Relaxed point defects in HfSi (Pnma)

Each is one defect in a periodic cell, named by the atoms that it adds and removes. Nearby atoms may have rearranged, and its site needn't be the most stable one. Unless it was free, the lattice is the bulk crystal's, which may come from another functional.

In in place of one Hf atom (Hf23InSi24), relaxed in PBEsol:
48
Lattice="6.825 7.515 0 13.6499 3.7575 -5.2023 -27.2999 -7.515 0" pbc="T T T"
In -12.552 -2.815 -4.673
Hf 1.186 0.937 -4.556
Si -10.5 -0.928 -4.488
Si -3.696 -0.949 -4.47
Hf -5.614 0.932 -4.532
Si -3.674 2.807 -4.486
Si 3.111 2.813 -4.476
Si 9.952 2.82 -4.468
Hf 1.197 4.699 -4.538
Hf 8.03 4.694 -4.538
Si 9.936 6.584 -4.474
Hf 14.858 8.46 -4.539
Si -13.959 -0.914 -3.301
Si -7.111 -0.939 -3.317
Hf -2.206 0.926 -3.256
Si -7.133 2.795 -3.3
Si -0.295 2.832 -3.345
Si 6.54 2.823 -3.317
Si 6.528 6.552 -3.344
Hf 11.439 8.47 -3.257
Hf -15.89 -2.811 -3.245
Hf -9.033 0.936 -3.241
Hf -2.182 4.699 -3.246
Hf 4.608 4.686 -3.244
Hf -11.448 -0.949 -1.956
Si 0.252 0.941 -1.988
Hf -4.622 2.823 -1.952
Hf -18.255 -4.692 -1.939
Hf -4.605 -0.945 -1.938
Si -6.529 0.924 -1.861
Si -13.35 0.953 -1.864
Hf 2.223 2.815 -1.94
Si 0.299 4.693 -1.864
Si 7.129 4.705 -1.856
Hf 9.047 6.588 -1.937
Si -13.385 -2.823 -1.833
Si -16.718 0.95 -0.751
Si -16.763 -2.825 -0.72
Hf -14.844 -0.937 -0.656
Si -9.954 0.924 -0.725
Si -3.128 0.946 -0.723
Hf -8.031 2.801 -0.657
Hf -1.203 2.814 -0.653
Si -3.111 4.694 -0.736
Si 3.716 4.709 -0.715
Hf 5.625 6.59 -0.653
Hf -21.657 -4.679 -0.645
Hf -8.024 -0.948 -0.646

In in place of one Si atom (Hf24InSi23), relaxed in PBEsol:
48
Lattice="6.825 7.515 0 13.6499 3.7575 -5.2023 -27.2999 -7.515 0" pbc="T T T"
Hf -12.445 -2.815 -4.586
Hf -5.612 0.923 -4.551
Hf 14.855 8.468 -4.552
Si -10.532 -0.93 -4.484
Si -3.701 -0.943 -4.471
Si -3.706 2.817 -4.485
Si 3.135 2.834 -4.472
Si 9.949 2.813 -4.474
Hf 1.2 4.697 -4.545
Hf 8.036 4.694 -4.548
Si 9.962 6.568 -4.476
Hf 1.268 0.945 -4.41
Si -13.951 -0.9 -3.366
Si -7.117 2.779 -3.363
Hf -15.89 -2.825 -3.281
Si -7.115 -0.94 -3.333
Hf -9.041 0.933 -3.256
Hf -2.204 0.932 -3.26
Si -0.297 2.824 -3.329
Si 6.542 2.823 -3.331
Hf -2.225 4.705 -3.26
Hf 4.62 4.697 -3.251
Si 6.545 6.572 -3.323
Hf 11.433 8.471 -3.256
Hf -11.365 -0.852 -1.961
Hf -4.532 2.734 -1.96
Hf -18.25 -4.687 -1.94
Hf -4.609 -0.943 -1.946
Si -6.529 0.934 -1.873
Si 0.28 0.946 -1.856
Si -13.356 0.953 -1.876
Hf 2.206 2.837 -1.946
Si 0.282 4.703 -1.874
Si 7.128 4.699 -1.874
Hf 9.047 6.578 -1.94
In -13.319 -2.813 -1.79
Hf -21.676 -4.684 -0.662
Si -16.733 -2.815 -0.735
Hf -8.026 -0.941 -0.656
Si -9.943 0.945 -0.718
Si -3.096 0.918 -0.725
Si -16.794 0.969 -0.734
Hf -1.209 2.834 -0.668
Si -3.14 4.703 -0.731
Si 3.706 4.702 -0.729
Hf 5.631 6.565 -0.666
Hf -14.901 -0.847 -0.627
Hf -8.061 2.744 -0.616
